Relaxed structures from a DFT study of the etch step (*Ge)SiCl3 → *GeCl + SiCl2(g) (SiCl2 leaving; once the site has reacted with 2 HCl) on Si0.5Ge0.5(100)-(2×1), with one Cl on each dimer atom

They can include metastable forms, forms that only their symmetry keeps from distorting, and reference structures, such as a clean host or a free molecule. Many lattices were held, and may come from another functional. Learned potentials proposed many of the starting structures, and made any amorphous part.

A slab (10 Cl, 28 Ge, 18 H and 28 Si atoms), relaxed in r2SCAN+rVV10 with the first 32 atoms held:
84
Lattice="11.0667 0 0 0 11.0667 0 0 0 27.5" pbc="T T F"
H 3.596 0.844 6.008
H 9.13 0.837 6.005
H 4.705 1.918 6.013
H 10.255 1.961 6.027
H 0.814 3.578 6.035
H 6.37 3.603 6.013
H 1.926 4.693 6.019
H 7.489 4.716 6.039
H 9.122 6.337 6.039
H 3.593 6.367 6
H 4.722 7.495 6.027
H 10.248 7.492 6.04
H 0.82 9.111 6.042
H 6.348 9.117 6.04
H 1.931 10.231 6.012
H 7.464 10.232 6.009
Ge 2.767 0 6.954
Ge 8.3 0 6.954
Si 0 2.767 6.954
Ge 5.533 2.767 6.954
Ge 2.767 5.533 6.954
Si 8.3 5.533 6.954
Si 0 8.3 6.954
Si 5.533 8.3 6.954
Si 1.383 1.383 8.337
Ge 6.917 1.383 8.337
Si 4.15 4.15 8.337
Ge 9.683 4.15 8.337
Si 1.383 6.917 8.337
Si 6.917 6.917 8.337
Ge 4.15 9.683 8.337
Ge 9.683 9.683 8.337
Si 2.719 2.814 9.661
Si 0.051 5.518 9.699
Ge 5.541 5.533 9.708
Ge 2.741 8.289 9.741
Si 8.263 8.303 9.689
Si 5.547 11.048 9.714
Ge 0.015 0.007 9.782
Ge 8.329 2.748 9.776
Ge 4.099 1.384 10.976
Ge 9.655 6.884 11.006
Si 1.367 4.136 11.118
Si 6.924 4.163 11.06
Si 1.386 9.641 11.148
Si 9.717 1.395 11.19
Ge 4.187 6.953 11.176
Ge 6.915 9.673 11.165
Si 2.763 0.003 12.385
Ge 5.527 2.768 12.363
Si 8.244 5.55 12.373
Si 0.019 2.76 12.527
Ge 2.792 5.501 12.545
Ge 11.011 8.229 12.51
Ge 8.345 0.02 12.614
Si 5.531 8.33 12.635
Si 1.419 1.327 13.808
Ge 9.596 4.178 13.785
Si 6.943 6.862 13.848
Si 4.166 9.863 13.849
Ge 6.837 1.439 13.935
Ge 4.24 4.127 13.927
Si 9.765 9.679 13.938
Ge 1.562 7.034 13.988
H 10.393 5.149 14.652
Ge 3.233 2.248 15.088
Ge 7.763 3.33 15.137
Ge 2.347 9.039 15.133
Si 0.487 10.666 15.109
Si 5.003 0.55 15.159
Si 6.047 5.11 15.151
Ge 8.568 8.032 15.166
H 9.593 7.022 15.712
Cl 1.259 5.758 15.796
Cl 7.59 8.901 16.886
Cl 11.064 0.141 17.015
Cl 5.326 0.245 17.148
Cl 2.669 2.73 17.121
Cl 8.288 2.721 17.144
Cl 5.551 5.626 17.062
Cl 2.98 8.584 17.147
Si 10.999 7.193 18.151
Cl 9.488 5.747 18.29
Cl 1.344 6.374 19.444

A slab (8 Cl, 28 Ge, 18 H and 27 Si atoms), relaxed in r2SCAN+rVV10 with the first 32 atoms held:
81
Lattice="11.0667 0 0 0 11.0667 0 0 0 27.5" pbc="T T F"
H 3.596 0.844 6.008
H 9.13 0.837 6.005
H 4.705 1.918 6.013
H 10.255 1.961 6.027
H 0.814 3.578 6.035
H 6.37 3.603 6.013
H 1.926 4.693 6.019
H 7.489 4.716 6.039
H 9.122 6.337 6.039
H 3.593 6.367 6
H 4.722 7.495 6.027
H 10.248 7.492 6.04
H 0.82 9.111 6.042
H 6.348 9.117 6.04
H 1.931 10.231 6.012
H 7.464 10.232 6.009
Ge 2.767 0 6.954
Ge 8.3 0 6.954
Si 0 2.767 6.954
Ge 5.533 2.767 6.954
Ge 2.767 5.533 6.954
Si 8.3 5.533 6.954
Si 0 8.3 6.954
Si 5.533 8.3 6.954
Si 1.383 1.383 8.337
Ge 6.917 1.383 8.337
Si 4.15 4.15 8.337
Ge 9.683 4.15 8.337
Si 1.383 6.917 8.337
Si 6.917 6.917 8.337
Ge 4.15 9.683 8.337
Ge 9.683 9.683 8.337
Si 2.725 2.812 9.667
Si 0.052 5.517 9.693
Ge 5.538 5.534 9.71
Ge 2.74 8.291 9.741
Si 8.26 8.308 9.687
Si 5.545 11.051 9.715
Ge 0.015 0.007 9.783
Ge 8.327 2.744 9.776
Ge 4.103 1.382 10.992
Ge 9.658 6.889 10.989
Si 1.368 4.139 11.115
Si 6.917 4.154 11.056
Si 1.385 9.641 11.149
Si 9.71 1.389 11.194
Ge 4.188 6.96 11.18
Ge 6.911 9.679 11.168
Si 8.246 5.549 12.34
Ge 5.542 2.758 12.39
Si 2.764 11.061 12.398
Si 0.014 2.761 12.515
Ge 2.787 5.509 12.544
Ge 11.021 8.215 12.499
Ge 8.342 0.013 12.633
Si 5.532 8.34 12.643
Si 1.402 1.324 13.799
Ge 9.589 4.185 13.754
Si 6.957 6.853 13.819
Ge 4.229 4.131 13.92
Si 9.767 9.644 13.928
Si 4.169 9.868 13.884
Ge 6.843 1.43 13.992
Ge 1.554 7.029 13.997
H 10.379 5.165 14.619
Ge 3.2 2.265 15.076
Ge 7.773 3.359 15.139
Si 6.041 5.119 15.125
Ge 2.336 9.036 15.141
Si 0.473 10.655 15.093
Si 4.972 0.576 15.193
Ge 8.516 8.051 15.187
Cl 1.149 5.837 15.803
H 9.426 7.116 16.004
Cl 7.29 9.132 16.613
Cl 11.012 0.092 17.004
Cl 5.564 5.68 17.032
Cl 2.578 2.768 17.089
Cl 5.202 0.364 17.212
Cl 8.393 2.969 17.178
Cl 2.848 8.588 17.191
